Relaxed structures from a DFT study of perovskite SrTiO3 with 1 Ba for Sr in 4 formula units; (001) film clamped to the lattice of LaNiO3

They can include metastable forms, forms that only their symmetry keeps from distorting, and reference structures, such as a clean host or a free molecule. Many lattices were held, and may come from another functional. Learned potentials proposed many of the starting structures, and made any amorphous part.

A crystal, started in the perovskite structure (BaSr3Ti4O12), relaxed in PBEsol while clamped as a (001) film:
{"group": "Cmm2", "cell": {"a": 7.591, "b": 7.591, "c": 8.169}, "sites": [["Ba", "2a", 0, 0, 0.4942], ["O", "4c", 0.25, 0.25, 0.007], ["O", "4c", 0.25, 0.25, 0.5111], ["O", "4d", 0.2223, 0.5, 0.256], ["O", "4d", 0.2254, 0, 0.7642], ["O", "4e", 0, 0.2261, 0.2491], ["O", "4e", 0, 0.2768, 0.7583], ["Sr", "2a", 0, 0, 0.9908], ["Sr", "2b", 0, 0.5, 0.4895], ["Sr", "2b", 0, 0.5, 0.9902], ["Ti", "4c", 0.25, 0.25, 0.231], ["Ti", "4c", 0.25, 0.25, 0.738]]}

A crystal, started in the perovskite structure (BaSr3Ti4O12), relaxed in r2SCAN+rVV10 while clamped as a (001) film:
{"group": "Cmm2", "cell": {"a": 7.611, "b": 7.611, "c": 8.167}, "sites": [["Ba", "2a", 0, 0, 0.4944], ["O", "4c", 0.25, 0.25, 0.007], ["O", "4c", 0.25, 0.25, 0.5113], ["O", "4d", 0.2275, 0.5, 0.2549], ["O", "4d", 0.2317, 0, 0.7638], ["O", "4e", 0, 0.2317, 0.2492], ["O", "4e", 0, 0.2705, 0.759], ["Sr", "2a", 0, 0, 0.9905], ["Sr", "2b", 0, 0.5, 0.4891], ["Sr", "2b", 0, 0.5, 0.9903], ["Ti", "4c", 0.25, 0.25, 0.2312], ["Ti", "4c", 0.25, 0.25, 0.7385]]}

A crystal, started in the perovskite structure (BaSr3Ti4O12), relaxed in LDA while clamped as a (001) film:
{"group": "Cmm2", "cell": {"a": 7.517, "b": 7.517, "c": 8.047}, "sites": [["Ba", "2a", 0, 0, 0.4956], ["O", "4c", 0.25, 0.25, 0.005], ["O", "4c", 0.25, 0.25, 0.5083], ["O", "4d", 0.2177, 0.5, 0.2556], ["O", "4d", 0.2215, 0, 0.7638], ["O", "4e", 0, 0.2215, 0.2467], ["O", "4e", 0, 0.2815, 0.7562], ["Sr", "2a", 0, 0, 0.9937], ["Sr", "2b", 0, 0.5, 0.4931], ["Sr", "2b", 0, 0.5, 0.9931], ["Ti", "4c", 0.25, 0.25, 0.2336], ["Ti", "4c", 0.25, 0.25, 0.7401]]}
